Relaxed crystal structures

CuFeSc2O5 (P-6m2), relaxed in r2SCANh:
{"group": "P-6m2", "cell": {"a": 3.265, "c": 11.61}, "sites": [["Fe", "1a", 0, 0, 0], ["O", "1c", "1/3", "2/3", 0], ["O", "2g", 0, 0, 0.172], ["Sc", "2h", "1/3", "2/3", 0.2577], ["O", "2i", "2/3", "1/3", 0.3433], ["Cu", "1f", "2/3", "1/3", 0.5]]}

Cu3Mg4Fe3Sb2O15 (P-62m), relaxed in r2SCAN+U:
{"group": "P-62m", "cell": {"a": 5.538, "c": 11.804}, "sites": [["Fe", "3f", 0.3323, 0, 0], ["O", "1a", 0, 0, 0], ["O", "2c", "1/3", "2/3", 0], ["O", "6i", 0.3159, 0, 0.1733], ["Sb", "2e", 0, 0, 0.2574], ["Mg", "4h", "1/3", "2/3", 0.2602], ["O", "6i", 0.6856, 0, 0.3432], ["Cu", "3g", 0.693, 0, 0.5]]}

Cu3Mg2SbO6 (P63/mcm), relaxed in r2SCAN+U:
{"group": "P6_3/mcm", "cell": {"a": 5.345, "c": 11.533}, "sites": [["Sb", "2b", 0, 0, 0], ["Mg", "4d", "1/3", "2/3", 0], ["O", "12k", 0.3195, 0, 0.0891], ["Cu", "6g", 0.3146, 0, 0.25]]}

Cu9Mg8Fe3Sb4O27 (P-62m), relaxed in r2SCAN+U:
{"group": "P-62m", "cell": {"a": 5.466, "c": 23.321}, "sites": [["Fe", "3f", 0.3325, 0, 0], ["O", "1a", 0, 0, 0], ["O", "2c", "1/3", "2/3", 0], ["O", "6i", 0.3172, 0, 0.0881], ["Sb", "2e", 0, 0, 0.1313], ["Mg", "4h", "1/3", "2/3", 0.1326], ["O", "6i", 0.6839, 0, 0.1751], ["Cu", "6i", 0.6899, 0, 0.2546], ["O", "6i", 0.6832, 0, 0.334], ["Sb", "2e", 0, 0, 0.3773], ["Mg", "4h", "1/3", "2/3", 0.3773], ["O", "6i", 0.317, 0, 0.4205], ["Cu", "3g", 0.3113, 0, 0.5]]}

Cu9Mg8Fe3Sb4O27 (P321), relaxed in r2SCAN+U:
{"group": "P321", "cell": {"a": 5.467, "c": 23.282}, "sites": [["Fe", "3e", 0.334, 0, 0], ["O", "1a", 0, 0, 0], ["O", "2d", "1/3", "2/3", -0.0058], ["O", "6g", 0.649, 0.6711, 0.088], ["Sb", "2d", "1/3", "2/3", 0.1322], ["Mg", "2c", 0, 0, 0.1326], ["Mg", "2d", "1/3", "2/3", 0.8692], ["O", "6g", 0.0145, 0.6644, 0.1752], ["Cu", "6g", 0.3509, 0.3484, 0.2546], ["O", "6g", 0.3499, 0.3333, 0.334], ["Sb", "2d", "1/3", "2/3", 0.6226], ["Mg", "2c", 0, 0, 0.3773], ["Mg", "2d", "1/3", "2/3", 0.3773], ["O", "6g", 0.9837, 0.3333, 0.4206], ["Cu", "3f", 0.3481, 0, 0.5]]}

Cu9Mg8Fe3Sb4O27 (P1), relaxed in r2SCAN+U:
{"group": "P1", "cell": {"a": 5.317, "b": 5.317, "c": 24.307, "alpha": 92.17, "beta": 92.08, "gamma": 119.99}, "sites": [["Cu", "1a", 0, 0, 0], ["Cu", "1a", 0.0556, 0.749, 0.2376], ["Cu", "1a", 0.131, 0.1276, 0.476], ["Cu", "1a", 0.2983, 0.665, 0], ["Cu", "1a", 0.4049, 0.4039, 0.2377], ["Cu", "1a", 0.4838, 0.8371, 0.4755], ["Cu", "1a", 0.6329, 0.2982, 0], ["Cu", "1a", 0.711, 0.0543, 0.2376], ["Cu", "1a", 0.8017, 0.4813, 0.4754], ["Mg", "1a", 0.0174, 0.362, 0.1194], ["Mg", "1a", 0.0973, 0.4427, 0.3567], ["Mg", "1a", 0.1854, 0.5211, 0.5942], ["Mg", "1a", 0.3507, 0.0287, 0.1193], ["Mg", "1a", 0.5124, 0.1944, 0.5947], ["Mg", "1a", 0.6087, 0.6189, 0.8962], ["Mg", "1a", 0.7641, 0.7763, 0.3568], ["Mg", "1a", 0.9354, 0.2789, 0.8766], ["Fe", "1a", 0.2155, 0.8926, 0.7188], ["Fe", "1a", 0.5707, 0.5802, 0.783], ["Fe", "1a", 0.8833, 0.2249, 0.7181], ["Sb", "1a", 0.2689, 0.9457, 0.877], ["Sb", "1a", 0.4305, 0.1096, 0.3566], ["Sb", "1a", 0.6837, 0.6949, 0.1181], ["Sb", "1a", 0.8364, 0.8453, 0.5944], ["O", "1a", 0.0172, 0.7098, 0.1611], ["O", "1a", 0.0961, 0.7752, 0.314], ["O", "1a", 0.1252, 0.124, 0.3994], ["O", "1a", 0.1438, 0.1514, 0.5527], ["O", "1a", 0.1788, 0.8694, 0.6398], ["O", "1a", 0.2314, 0.5636, 0.7398], ["O", "1a", 0.2636, 0.6387, 0.9236], ["O", "1a", 0.2909, 0.2812, 0.8381], ["O", "1a", 0.3475, 0.6802, 0.0762], ["O", "1a", 0.3793, 0.3907, 0.1612], ["O", "1a", 0.4161, 0.4151, 0.3141], ["O", "1a", 0.4448, 0.8041, 0.399], ["O", "1a", 0.5119, 0.8514, 0.5517], ["O", "1a", 0.5395, 0.5492, 0.6345], ["O", "1a", 0.5603, 0.2438, 0.7397], ["O", "1a", 0.5694, 0.898, 0.838], ["O", "1a", 0.6074, 0.2634, 0.9236], ["O", "1a", 0.6698, 0.3589, 0.0762], ["O", "1a", 0.6981, 0.0285, 0.1611], ["O", "1a", 0.7362, 0.0948, 0.314], ["O", "1a", 0.7655, 0.444, 0.399], ["O", "1a", 0.8426, 0.5208, 0.5517], ["O", "1a", 0.8609, 0.1887, 0.6392], ["O", "1a", 0.8819, 0.8948, 0.7413], ["O", "1a", 0.9074, 0.6183, 0.8382], ["O", "1a", 0.9827, 0.9828, 0.9236], ["O", "1a", 0.9912, 0.0025, 0.0762]]}

Cu9Mg8Fe3Sb4O27 (Cm), relaxed in r2SCAN+U:
{"group": "Cm", "cell": {"a": 5.314, "b": 9.278, "c": 24.219, "beta": 89.65}, "sites": [["Cu", "2a", 0.6667, 0, 0], ["Cu", "4b", 0.6794, 0.34, -0.0006], ["O", "2a", 0.6539, 0, 0.0768], ["O", "4b", 0.6889, 0.3353, 0.0757], ["Sb", "2a", 0.3318, 0, 0.1186], ["Mg", "4b", 0.3441, 0.3364, 0.1182], ["O", "2a", 0.0194, 0, 0.1584], ["O", "4b", -0.0011, 0.3406, 0.1634], ["Fe", "4b", -0.0006, 0.3338, 0.2425], ["O", "2a", 0.3251, 0, 0.2628], ["O", "4b", 0.3382, 0.3374, 0.2634], ["Fe", "2a", -0.0039, 0, 0.3043], ["O", "2a", 0.6858, 0, 0.3624], ["O", "4b", 0.6694, 0.354, 0.3594], ["Sb", "2a", 0.3518, 0, 0.4033], ["Mg", "4b", 0.3455, 0.3328, 0.4064], ["O", "2a", 0.0333, 0, 0.4491], ["O", "4b", 0.0039, 0.3389, 0.446], ["Cu", "2a", 0.0187, 0, 0.5247], ["Cu", "4b", 0.009, 0.3436, 0.5232], ["O", "2a", -0.0009, 0, 0.6008], ["O", "4b", 0.018, 0.3405, 0.5999], ["Sb", "2a", 0.6762, 0, 0.6426], ["Mg", "4b", 0.6764, 0.3329, 0.6428], ["O", "2a", 0.355, 0, 0.6851], ["O", "4b", 0.3343, 0.3402, 0.6851], ["Cu", "2a", 0.3425, 0, 0.7617], ["Cu", "4b", 0.342, 0.3443, 0.7617], ["O", "2a", 0.3297, 0, 0.8382], ["O", "4b", 0.3498, 0.3406, 0.8382], ["Sb", "2a", 0.0082, 0, 0.8809], ["Mg", "4b", 0.0084, 0.3331, 0.8806], ["O", "2a", 0.6865, 0, 0.9233], ["O", "4b", 0.6673, 0.3401, 0.923]]}
